Relaxed structures from a DFT study of N on O's site in amorphous InGaZnO4 (cooled at 3 K/ps)

They can include metastable forms and reference structures, such as a clean host or a free molecule. Learned potentials proposed many of the starting structures, and made any amorphous part.

A periodic cell (Ga24In24NO95Zn24, charge +1), relaxed in r2SCAN:
168
Lattice="12.7998 0 0 0 12.7998 0 0 0 12.7998" pbc="T T T"
O 7.025 11.335 0.066
O 1.67 11.767 0.334
O 4.143 6.411 0.362
O 6.416 8.655 0.413
O 9.637 10.393 0.661
O 11.531 12.29 0.744
O 4.614 3.446 0.826
O 1.861 4.659 0.886
In 9.822 6.454 0.861
O 11.362 7.715 1.032
Ga 3.48 8.04 0.976
O 12.538 2.041 1.148
O 1.661 8.046 1.104
O 11.71 4.87 1.198
O 4.626 10.748 1.248
O 9.033 4.564 1.277
In 3.368 12.461 1.28
O 5.317 0.523 1.415
Ga 3.685 4.934 1.35
O 2.467 1.544 1.518
Ga 0.268 11.553 1.481
O 12.614 9.813 1.557
Zn 9.638 12.227 1.709
Ga 6.329 11.734 1.767
In 10.723 3.131 1.915
O 6.496 6.129 1.854
Ga 5.459 2.27 1.979
Ga 0.485 5.123 2.122
O 7.209 2.875 2.282
Ga 7.544 4.733 2.339
Zn 6.79 8.306 2.381
In 10.57 9.211 2.355
O 8.835 7.897 2.483
O 10.229 1.129 2.592
O 4.317 8.191 2.625
O 7.806 12.671 2.558
Ga 0.757 8.55 2.693
In 0.891 1.564 2.938
O 0.544 6.633 3.145
O 6.477 10.385 3.108
O 3.515 5.165 3.157
O 0.36 12.245 3.207
O 10.139 11.065 3.308
O 0.598 3.736 3.38
In 4.22 10.121 3.419
O 3.299 12.005 3.411
In 8.468 1.713 3.681
O 4.835 2.528 3.682
O 1.977 9.465 3.842
O 12.007 8.751 3.896
O 10.116 3.269 4.064
Zn 2.598 3.78 4.106
O 7.793 5.006 4.143
In 4.637 6.647 4.106
In 8.178 11.259 4.107
Zn 4.07 0.798 4.272
Zn 8.474 7.056 4.281
In 11.207 12.648 4.326
O 2.415 1.854 4.422
O 10.391 6.245 4.368
O 6.452 7.714 4.391
Zn 6.173 3.753 4.483
Ga 12.005 6.996 4.457
Zn 11.977 3.289 4.783
O 12.539 1.456 4.871
In 1.368 11.243 4.947
O 9.164 0.159 5.087
O 7.243 2.366 5.267
In 9.504 4.708 5.507
O 5.293 5.128 5.497
Zn 1.796 8.305 5.512
O 8.199 9.769 5.468
O 4.589 10.133 5.532
O 5.351 0.1 5.667
O 3.328 7.191 5.73
O 0.379 6.983 5.898
O 12.166 11.625 5.939
In 6.285 9.035 6.032
O 2.053 4.022 6.079
In 1.533 1.58 6.231
O 2.587 12.435 6.245
O 11.942 4.468 6.28
O 8.497 6.508 6.319
Ga 6.007 1.631 6.439
Ga 0.795 5.318 6.531
Zn 3.943 4.311 6.588
Zn 6.647 5.97 6.637
O 1.337 9.84 6.596
Ga 4.274 11.664 6.559
Zn 8.703 0.53 6.885
Zn 12.182 9.816 7.049
O 4.424 2.474 7.089
Ga 8.952 9.989 7.142
O 10.428 8.992 7.349
O 5.617 7.578 7.417
O 9.496 4.036 7.55
Ga 3.809 7.235 7.491
Zn 9.751 7.191 7.649
Zn 11.952 12.685 7.617
O 7.253 1.459 7.744
O 8.555 11.618 7.824
O 0.433 1.29 7.887
O 7.362 9.377 7.934
O 10.182 0.951 8.172
Zn 11.556 4.727 8.222
O 3.784 5.468 8.162
O 4.844 11.093 8.246
O 6.505 5.156 8.371
O 0.773 5.487 8.4
Zn 1.853 9.852 8.54
Ga 9.909 2.645 8.737
O 3.054 8.278 8.789
O 11.407 11.299 8.845
Ga 4.001 2.24 8.899
Zn 8.269 4.887 8.872
O 11.005 6.402 8.929
O 0.093 9.003 8.858
Zn 6.748 11.007 8.984
Zn 2.239 4.667 9.288
O 8.528 6.86 9.329
In 6.737 7.942 9.3
O 4.803 0.72 9.402
Zn 0.024 7.133 9.408
O 11.442 3.262 9.51
Ga 5.098 5.185 9.573
In 9.568 12.171 9.607
In 6.821 1.775 9.694
Ga 4.01 11.889 9.739
In 0.399 2.22 9.756
N 2.45 2.742 9.785
O 5.247 3.333 9.844
O 2.259 11.362 9.767
O 8.528 3.095 9.934
Ga 11.518 9.726 9.9
O 7.441 12.489 10.141
O 5.459 6.827 10.504
Ga 9.916 6.87 10.598
O 3.29 5.411 10.736
In 3.309 7.514 10.716
O 6.567 9.619 10.657
O 9.719 10.278 10.702
O 11.299 8.079 10.9
O 2.981 2.544 11.176
O 1.161 7.191 11.167
Zn 1.092 11.82 11.253
O 10.316 0.05 11.433
O 0.295 0.946 11.424
O 0.514 3.855 11.418
O 4.81 11.687 11.421
O 12.412 10.43 11.502
O 10.052 5.298 11.602
Ga 6.424 12.654 11.727
O 6.57 1.689 11.811
Zn 5.203 3.207 11.826
O 6.752 4.624 11.895
Zn 1.631 5.414 11.864
In 8.582 3.695 12.02
Zn 11.575 4.23 11.964
O 8.615 7.406 12.088
O 3.766 8.938 12.143
In 8.196 9.489 12.136
Ga 10.756 11.155 12.153
Ga 5.302 10.011 12.306
Ga 11.507 1.1 12.498
In 0.002 8.449 12.503
O 10.36 2.634 12.582
In 6.327 6.57 12.573
In 1.53 2.485 12.735

A periodic cell (Ga24In24NO95Zn24, charge +1), relaxed in HSE06:
168
Lattice="12.7998 0 0 0 12.7998 0 0 0 12.7998" pbc="T T T"
O 7.026 11.339 0.059
O 1.67 11.778 0.349
O 4.153 6.404 0.388
O 6.425 8.652 0.402
O 9.634 10.393 0.654
O 11.526 12.297 0.741
O 4.631 3.451 0.84
O 1.868 4.657 0.896
In 9.792 6.481 0.862
O 11.348 7.715 1.019
Ga 3.476 8.032 0.983
O 12.532 2.039 1.149
O 1.659 8.068 1.102
O 11.715 4.852 1.225
O 4.628 10.758 1.233
O 9.051 4.575 1.274
In 3.365 12.463 1.293
O 5.307 0.527 1.435
Ga 3.686 4.926 1.365
O 2.446 1.537 1.504
Ga 0.26 11.554 1.48
O 12.606 9.815 1.551
Zn 9.634 12.234 1.709
O 6.55 6.145 1.829
Ga 6.327 11.743 1.754
In 10.714 3.124 1.918
Ga 5.458 2.27 1.996
Ga 0.492 5.109 2.128
O 7.204 2.881 2.309
Ga 7.561 4.731 2.329
In 10.572 9.216 2.342
Zn 6.802 8.295 2.374
O 8.852 7.9 2.486
O 10.217 1.137 2.602
O 4.295 8.2 2.639
O 7.802 12.673 2.559
Ga 0.75 8.553 2.688
In 0.887 1.564 2.932
O 0.534 6.632 3.126
O 6.478 10.394 3.088
O 3.526 5.171 3.166
O 0.358 12.246 3.205
O 10.134 11.065 3.302
O 0.602 3.726 3.382
In 4.237 10.13 3.41
O 3.321 11.999 3.394
In 8.463 1.71 3.692
O 4.821 2.531 3.687
O 1.954 9.47 3.847
O 11.995 8.739 3.872
O 10.112 3.272 4.063
Zn 2.588 3.783 4.118
O 7.798 5.003 4.132
In 4.616 6.661 4.127
In 8.177 11.26 4.088
Zn 4.058 0.8 4.273
Zn 8.472 7.038 4.279
In 11.196 12.648 4.319
O 2.394 1.847 4.429
O 10.394 6.242 4.394
Ga 12.005 6.992 4.442
O 6.438 7.711 4.393
Zn 6.173 3.753 4.481
Zn 11.973 3.289 4.78
O 12.525 1.45 4.856
In 1.333 11.218 4.949
O 9.158 0.153 5.081
O 7.231 2.355 5.267
In 9.5 4.705 5.501
O 5.287 5.133 5.49
Zn 1.785 8.306 5.514
O 8.159 9.803 5.467
O 4.609 10.141 5.516
O 5.324 0.12 5.682
O 3.342 7.226 5.748
O 0.384 6.968 5.871
O 12.157 11.638 5.927
In 6.276 9.028 6.03
O 2.068 4.045 6.072
In 1.501 1.528 6.209
O 2.569 12.407 6.212
O 11.958 4.458 6.282
O 8.493 6.484 6.323
Ga 6 1.636 6.453
Ga 0.799 5.316 6.527
Ga 4.266 11.662 6.542
Zn 3.951 4.31 6.602
Zn 6.636 5.969 6.639
O 1.312 9.837 6.602
Zn 8.695 0.514 6.89
O 4.442 2.487 7.127
Zn 12.161 9.822 7.069
Ga 8.935 9.986 7.129
O 10.407 8.987 7.302
O 5.623 7.583 7.427
O 9.5 4.022 7.533
Ga 3.82 7.241 7.505
Zn 9.75 7.193 7.645
Zn 11.938 12.688 7.621
O 7.247 1.454 7.751
O 8.562 11.605 7.833
O 0.453 1.268 7.888
O 7.355 9.368 7.925
O 10.172 0.943 8.177
Zn 11.569 4.729 8.22
O 3.791 5.478 8.169
O 4.837 11.116 8.231
O 6.504 5.148 8.371
O 0.777 5.499 8.392
Zn 1.846 9.846 8.546
Ga 9.914 2.642 8.727
Zn 8.274 4.885 8.844
O 3.065 8.282 8.8
O 11.399 11.283 8.837
Ga 4.007 2.253 8.931
O 10.998 6.398 8.929
O 0.085 9.004 8.868
Zn 6.747 11.001 8.973
Zn 2.242 4.679 9.286
O 8.53 6.859 9.331
In 6.749 7.94 9.304
O 4.796 0.728 9.428
Zn 0.016 7.134 9.417
O 11.462 3.24 9.469
Ga 5.102 5.189 9.573
In 9.572 12.16 9.608
In 6.827 1.777 9.695
In 0.409 2.219 9.748
Ga 4.008 11.892 9.731
N 2.444 2.751 9.796
O 2.261 11.365 9.771
O 8.538 3.095 9.93
O 5.252 3.344 9.872
Ga 11.526 9.732 9.919
O 7.451 12.486 10.126
O 5.471 6.823 10.504
Ga 9.921 6.873 10.595
O 3.289 5.434 10.733
In 3.305 7.519 10.716
O 6.591 9.605 10.653
O 9.728 10.281 10.71
O 11.303 8.08 10.897
O 2.947 2.556 11.166
O 1.162 7.196 11.182
Zn 1.1 11.819 11.265
O 10.327 0.046 11.422
O 0.29 0.956 11.416
O 0.511 3.86 11.428
O 4.829 11.655 11.393
O 12.411 10.428 11.515
O 10.074 5.312 11.607
Ga 6.427 12.632 11.697
O 6.569 1.66 11.793
Zn 5.271 3.21 11.856
O 6.791 4.628 11.921
Zn 1.645 5.409 11.87
In 8.627 3.732 11.997
Zn 11.594 4.247 12.034
O 8.627 7.418 12.082
O 3.784 8.913 12.148
In 8.2 9.491 12.13
Ga 10.755 11.158 12.156
Ga 5.306 10.003 12.31
Ga 11.507 1.103 12.49
In 12.796 8.441 12.506
O 10.359 2.636 12.587
In 6.318 6.571 12.57
In 1.517 2.479 12.727

A periodic cell (Ga24In24NO95Zn24, net moment 1 μB), relaxed in r2SCAN:
168
Lattice="12.7998 0 0 0 12.7998 0 0 0 12.7998" pbc="T T T"
In 1.549 2.442 0.135
O 7.015 11.353 0.081
O 4.102 6.414 0.271
O 1.665 11.765 0.26
O 6.402 8.685 0.397
O 9.612 10.398 0.648
In 3.46 12.707 0.599
O 11.57 12.243 0.75
In 9.797 6.443 0.822
O 4.572 3.481 0.867
O 1.862 4.643 0.878
O 11.321 7.719 0.974
Ga 3.465 8.048 0.95
O 1.652 8.002 1.085
O 12.558 1.954 1.191
O 9.045 4.531 1.244
O 11.78 4.839 1.189
O 4.538 10.873 1.219
O 5.304 0.601 1.364
Ga 3.67 4.993 1.364
O 12.627 9.793 1.502
Ga 0.337 11.537 1.487
Zn 9.536 12.234 1.654
O 2.488 1.464 1.75
O 6.453 6.118 1.8
Ga 6.235 11.773 1.769
In 10.769 3.119 1.904
Ga 5.29 2.285 2.083
Ga 0.524 5.076 2.186
O 9.952 1.229 2.252
Ga 7.529 4.733 2.274
In 10.539 9.213 2.308
O 7.031 2.932 2.37
O 8.805 7.884 2.405
Zn 6.749 8.361 2.371
O 4.338 8.21 2.576
O 7.684 12.673 2.601
Ga 0.749 8.559 2.674
In 0.915 1.44 3.136
O 0.498 6.634 3.14
O 6.406 10.371 3.066
O 3.49 5.181 3.162
O 10.032 11.058 3.263
O 0.362 12.104 3.25
O 0.666 3.685 3.415
In 4.158 10.146 3.403
In 8.464 1.726 3.631
O 4.644 2.556 3.765
O 11.962 8.783 3.843
O 1.977 9.426 3.811
O 3.202 11.93 3.765
O 10.116 3.273 4.012
O 7.81 5.034 4.069
In 4.64 6.648 4.092
In 8.062 11.29 4.127
Zn 2.646 3.66 4.183
Zn 8.422 7.026 4.217
O 6.468 7.712 4.34
Zn 3.957 0.792 4.352
Zn 6.172 3.751 4.446
O 10.337 6.322 4.399
Ga 11.965 7.043 4.438
In 11.2 12.43 4.358
O 12.214 1.375 4.614
O 2.27 1.754 4.8
Zn 12.006 3.202 4.851
In 1.531 11.348 5.041
O 9.156 0.142 5.058
O 7.264 2.38 5.215
In 9.49 4.697 5.439
Zn 1.836 8.321 5.449
O 5.345 5.152 5.465
O 8.213 9.772 5.457
O 5.484 0.002 5.588
O 4.668 10.048 5.558
O 3.397 7.266 5.727
O 0.341 7.097 5.875
O 2.176 4.281 6.027
In 6.344 8.937 6.044
O 12.217 11.554 6
O 11.962 4.534 6.192
Ga 6.007 1.601 6.348
O 8.432 6.455 6.336
Ga 0.813 5.411 6.431
Zn 4.058 4.277 6.616
O 1.418 9.838 6.581
Ga 4.435 11.599 6.559
O 2.751 12.362 6.609
Zn 6.634 5.845 6.737
O 4.428 2.415 6.802
Zn 8.712 0.534 6.867
In 2.359 1.664 6.915
Zn 12.255 9.711 6.969
Ga 8.992 9.993 7.121
O 10.459 8.978 7.327
O 9.494 4.035 7.492
Ga 3.838 7.252 7.488
O 5.675 7.496 7.477
Zn 9.698 7.187 7.598
Zn 12.017 12.652 7.623
O 7.221 1.432 7.703
O 0.426 1.295 7.813
O 8.597 11.613 7.82
O 7.437 9.322 7.942
Zn 11.548 4.759 8.123
O 3.804 5.488 8.135
O 10.198 0.966 8.158
O 0.711 5.598 8.316
O 4.976 11.084 8.287
O 6.398 4.791 8.379
Zn 1.891 9.863 8.519
Ga 9.903 2.664 8.7
Zn 8.223 4.853 8.82
O 3.096 8.279 8.808
O 0.099 9.036 8.824
N 2.301 2.703 8.916
O 10.947 6.413 8.875
O 11.411 11.371 8.916
Zn 2.181 4.658 9.022
Zn 6.837 10.994 8.953
O 8.45 6.774 9.32
In 6.716 7.954 9.346
O 4.656 0.78 9.416
Zn 12.778 7.166 9.37
O 11.428 3.336 9.465
In 6.635 1.843 9.589
Ga 5.001 5.077 9.589
In 9.571 12.227 9.631
In 0.347 2.23 9.729
Ga 4.048 11.861 9.71
O 2.299 11.329 9.778
O 8.491 3.076 9.876
Ga 11.503 9.746 9.866
Ga 3.575 2.057 10.146
O 7.423 12.519 10.077
O 5.021 3.297 10.215
O 5.429 6.734 10.492
Ga 9.909 6.852 10.54
O 3.156 5.296 10.608
In 3.291 7.447 10.72
O 6.552 9.627 10.662
O 9.7 10.285 10.692
O 11.292 8.075 10.833
O 1.143 7.158 11.156
Zn 1.039 11.841 11.19
O 0.189 0.89 11.32
O 0.652 3.703 11.411
O 10.214 0.041 11.524
O 12.396 10.408 11.474
O 4.812 11.748 11.457
O 10.169 5.331 11.598
Ga 6.522 12.665 11.697
O 3.077 1.501 11.819
O 6.712 1.691 11.753
Zn 1.607 5.376 11.842
In 8.747 3.681 11.929
O 6.946 4.679 11.931
Zn 11.707 4.234 11.98
O 8.585 7.403 12.033
Zn 5.619 3.274 12.118
O 3.769 8.935 12.112
In 8.193 9.5 12.123
Ga 10.766 11.147 12.162
Ga 5.278 10.041 12.332
Ga 11.514 1.063 12.521
O 10.5 2.677 12.481
In 6.354 6.609 12.548
In 12.794 8.443 12.48

A periodic cell (Ga24In24NO95Zn24, net moment 1 μB), relaxed in HSE06:
168
Lattice="12.7998 0 0 0 12.7998 0 0 0 12.7998" pbc="T T T"
In 1.525 2.43 0.142
O 7.008 11.356 0.08
O 4.11 6.404 0.292
O 1.66 11.78 0.281
O 6.405 8.688 0.382
O 9.606 10.4 0.643
In 3.444 12.713 0.645
In 9.756 6.488 0.814
O 11.56 12.252 0.758
O 4.587 3.481 0.869
O 1.871 4.63 0.884
O 11.309 7.722 0.958
Ga 3.462 8.034 0.957
O 1.65 8.016 1.081
O 12.538 1.959 1.189
O 9.058 4.563 1.235
O 11.797 4.818 1.204
O 4.533 10.883 1.214
O 5.278 0.6 1.408
Ga 3.675 4.981 1.37
O 12.623 9.792 1.497
Ga 0.322 11.535 1.493
Zn 9.536 12.255 1.655
O 2.453 1.463 1.758
O 6.511 6.15 1.772
Ga 6.232 11.776 1.765
In 10.748 3.131 1.893
Ga 5.281 2.293 2.096
O 9.86 1.29 2.169
Ga 0.535 5.059 2.193
Ga 7.544 4.745 2.268
In 10.546 9.222 2.292
O 7.007 2.961 2.404
O 8.824 7.896 2.408
Zn 6.753 8.346 2.363
O 4.328 8.212 2.584
O 7.676 12.667 2.611
Ga 0.747 8.557 2.669
In 0.897 1.431 3.143
O 0.487 6.628 3.118
O 6.403 10.372 3.054
O 3.511 5.188 3.162
O 10.041 11.067 3.256
O 0.366 12.091 3.258
O 0.682 3.675 3.419
In 4.171 10.14 3.405
In 8.462 1.724 3.634
O 4.611 2.554 3.767
O 11.954 8.77 3.819
O 1.969 9.415 3.811
O 3.204 11.904 3.771
O 10.1 3.282 4.003
O 7.818 5.041 4.062
In 4.625 6.656 4.112
In 8.069 11.285 4.107
Zn 2.651 3.642 4.186
Zn 8.425 7.02 4.218
O 6.458 7.705 4.347
Zn 3.938 0.782 4.363
Zn 6.173 3.746 4.431
O 10.34 6.324 4.434
Ga 11.966 7.037 4.421
In 11.208 12.394 4.387
O 12.155 1.373 4.543
O 2.238 1.726 4.818
Zn 11.993 3.2 4.832
In 1.541 11.327 5.036
O 9.159 0.135 5.05
O 7.25 2.362 5.204
In 9.483 4.697 5.434
O 5.344 5.146 5.456
Zn 1.827 8.313 5.451
O 8.187 9.797 5.453
O 5.465 0.009 5.593
O 4.689 10.049 5.55
O 3.409 7.285 5.74
O 0.35 7.068 5.845
O 2.19 4.292 6.018
In 6.343 8.932 6.04
O 12.24 11.578 6.013
O 11.973 4.508 6.194
Ga 6.001 1.598 6.349
O 8.43 6.433 6.345
Ga 0.811 5.393 6.423
Zn 4.061 4.274 6.618
O 1.411 9.836 6.577
Ga 4.44 11.591 6.554
O 2.756 12.344 6.602
Zn 6.621 5.849 6.733
O 4.421 2.407 6.8
Zn 8.709 0.522 6.872
In 2.382 1.633 6.919
Zn 12.245 9.741 6.988
Ga 8.981 9.993 7.108
O 10.447 8.983 7.28
O 9.493 4.022 7.479
Ga 3.847 7.249 7.497
O 5.677 7.505 7.481
Zn 9.703 7.196 7.587
Zn 12.04 12.674 7.647
O 7.209 1.435 7.705
O 8.606 11.603 7.826
O 0.496 1.299 7.89
O 7.437 9.308 7.925
Zn 11.549 4.762 8.117
O 3.809 5.487 8.138
O 10.19 0.967 8.167
O 0.706 5.6 8.302
O 4.981 11.091 8.281
O 6.395 4.808 8.387
Zn 1.89 9.857 8.517
Ga 9.898 2.664 8.699
Zn 8.225 4.855 8.795
O 3.1 8.272 8.813
O 0.094 9.044 8.828
N 2.333 2.701 8.916
O 10.945 6.416 8.87
O 11.415 11.367 8.92
Zn 2.18 4.682 9.023
Zn 6.844 10.978 8.952
O 8.458 6.776 9.323
In 6.731 7.946 9.341
O 4.652 0.771 9.437
O 11.432 3.328 9.442
Zn 12.776 7.171 9.365
In 6.638 1.831 9.592
Ga 5.001 5.082 9.594
In 9.583 12.219 9.628
Ga 4.049 11.847 9.706
In 0.341 2.249 9.761
O 2.303 11.325 9.782
O 8.49 3.081 9.876
Ga 11.519 9.76 9.886
O 7.439 12.51 10.069
Ga 3.587 2.042 10.182
O 5.012 3.299 10.216
O 5.439 6.738 10.492
Ga 9.92 6.863 10.53
O 3.164 5.324 10.604
O 6.583 9.612 10.647
In 3.29 7.456 10.717
O 9.711 10.292 10.701
O 11.298 8.082 10.826
O 1.146 7.16 11.167
Zn 1.05 11.845 11.205
O 0.189 0.905 11.334
O 0.661 3.708 11.415
O 4.825 11.71 11.434
O 10.23 0.039 11.514
O 12.398 10.408 11.494
O 10.188 5.358 11.599
O 6.666 1.655 11.729
Ga 6.514 12.634 11.668
O 3.058 1.491 11.84
In 8.78 3.734 11.904
O 6.964 4.68 11.946
Zn 1.637 5.377 11.852
Zn 11.72 4.25 12.025
O 8.585 7.419 12.024
Zn 5.644 3.271 12.119
O 3.781 8.912 12.119
In 8.193 9.508 12.114
Ga 10.765 11.152 12.167
Ga 5.273 10.037 12.346
Ga 11.501 1.073 12.524
O 10.499 2.696 12.457
In 6.348 6.613 12.536
In 12.79 8.435 12.482

A periodic cell (Ga24In24NO95Zn24, charge -1), relaxed in r2SCAN:
168
Lattice="12.7998 0 0 0 12.7998 0 0 0 12.7998" pbc="T T T"
In 1.529 2.461 0.092
O 7.026 11.374 0.1
O 1.678 11.759 0.25
O 4.112 6.435 0.288
O 6.421 8.698 0.409
In 3.467 12.73 0.563
O 9.61 10.407 0.652
O 11.578 12.246 0.75
In 9.948 6.317 0.809
O 4.528 3.493 0.871
O 1.819 4.671 0.876
O 11.318 7.755 0.947
Ga 3.477 8.066 0.963
O 1.661 8.023 1.092
O 12.549 1.962 1.161
O 9.003 4.489 1.229
O 4.544 10.892 1.226
O 5.303 0.627 1.351
O 11.691 4.919 1.352
Ga 3.628 5.014 1.355
O 12.63 9.8 1.502
Ga 0.349 11.539 1.479
Zn 9.512 12.252 1.641
O 2.475 1.475 1.716
O 6.451 6.153 1.83
Ga 6.225 11.791 1.782
In 10.782 3.123 1.863
O 9.83 1.297 2.103
Ga 5.231 2.3 2.097
Ga 0.504 5.089 2.217
Ga 7.519 4.76 2.289
In 10.519 9.206 2.304
O 6.958 2.977 2.426
Zn 6.784 8.356 2.388
O 8.815 7.892 2.451
O 4.341 8.222 2.592
O 7.658 12.688 2.634
Ga 0.75 8.572 2.679
In 0.924 1.436 3.115
O 6.41 10.375 3.073
O 3.49 5.19 3.157
O 0.527 6.655 3.172
O 10.012 11.069 3.24
O 0.391 12.089 3.242
O 0.685 3.679 3.418
In 4.176 10.152 3.418
In 8.469 1.744 3.623
O 4.583 2.553 3.78
O 11.953 8.788 3.837
O 1.979 9.428 3.821
O 3.217 11.929 3.786
O 10.099 3.264 4.01
O 7.823 5.052 4.078
In 4.654 6.638 4.093
In 8.053 11.303 4.145
Zn 2.65 3.646 4.191
Zn 8.442 7.033 4.24
Zn 3.929 0.796 4.423
Zn 6.158 3.735 4.437
O 6.473 7.71 4.36
In 11.217 12.371 4.356
O 12.131 1.374 4.467
O 10.354 6.329 4.456
Ga 11.977 7.054 4.452
O 2.218 1.732 4.83
Zn 12.01 3.183 4.85
In 1.544 11.332 5.048
O 9.174 0.149 5.055
O 7.261 2.375 5.214
In 9.487 4.683 5.44
Zn 1.862 8.31 5.449
O 5.345 5.133 5.468
O 8.225 9.776 5.466
O 4.683 10.046 5.574
O 5.506 12.787 5.602
O 3.426 7.275 5.736
O 0.339 7.117 5.905
O 12.22 11.448 5.946
O 2.203 4.33 5.999
In 6.355 8.934 6.056
O 11.998 4.512 6.19
Ga 6.009 1.599 6.356
Ga 0.834 5.422 6.445
O 8.431 6.435 6.358
Zn 4.056 4.256 6.646
O 1.454 9.819 6.596
Ga 4.446 11.595 6.575
O 2.763 12.348 6.615
Zn 6.626 5.833 6.743
O 4.418 2.392 6.767
Zn 8.714 0.539 6.866
Zn 12.283 9.628 6.945
In 2.299 1.644 6.962
Ga 9.006 9.987 7.133
O 10.462 8.951 7.329
O 9.524 4.038 7.508
Ga 3.849 7.251 7.504
O 5.688 7.497 7.487
Zn 9.709 7.164 7.61
Zn 12.018 12.559 7.573
O 0.316 1.236 7.687
O 7.223 1.445 7.709
O 8.588 11.61 7.816
O 7.445 9.324 7.954
Zn 11.577 4.742 8.108
O 3.825 5.496 8.147
O 10.142 0.967 8.199
O 0.732 5.592 8.327
O 4.985 11.094 8.308
O 6.411 4.803 8.4
Zn 1.91 9.86 8.53
Ga 9.895 2.663 8.717
Zn 8.237 4.87 8.831
O 3.123 8.287 8.828
O 0.11 9.027 8.825
N 2.306 2.685 8.905
O 10.953 6.374 8.892
O 11.375 11.338 8.899
Zn 2.208 4.609 9.046
Zn 6.846 11.003 8.965
O 8.459 6.793 9.328
O 4.686 0.8 9.443
Zn 12.789 7.152 9.37
In 6.717 7.962 9.354
O 11.462 3.3 9.484
In 6.643 1.864 9.596
In 0.409 2.093 9.598
Ga 5.005 5.09 9.613
In 9.566 12.224 9.634
Ga 4.061 11.89 9.725
O 2.314 11.339 9.783
O 8.496 3.102 9.89
Ga 11.499 9.732 9.856
Ga 3.574 2.101 10.112
O 7.425 12.535 10.09
O 5.056 3.309 10.229
O 5.454 6.747 10.514
O 3.175 5.325 10.637
Ga 9.898 6.854 10.562
In 3.305 7.447 10.745
O 6.567 9.638 10.678
O 9.697 10.274 10.702
O 11.294 8.067 10.822
O 1.145 7.176 11.158
Zn 1.04 11.841 11.186
O 0.18 0.876 11.294
O 0.661 3.701 11.365
Zn 11.602 4.053 11.444
O 10.207 0.028 11.53
O 12.396 10.406 11.464
O 4.827 11.772 11.473
O 10.154 5.292 11.568
Ga 6.546 12.693 11.719
O 3.089 1.526 11.803
O 6.767 1.726 11.781
Zn 1.565 5.373 11.817
In 8.68 3.621 11.976
O 6.918 4.678 11.966
Zn 5.584 3.273 12.133
O 8.619 7.378 12.069
O 3.786 8.953 12.123
In 8.211 9.475 12.137
Ga 10.769 11.142 12.165
Ga 5.299 10.058 12.343
O 10.504 2.676 12.408
Ga 11.512 1.059 12.506
In 0.011 8.458 12.477
In 6.378 6.616 12.57
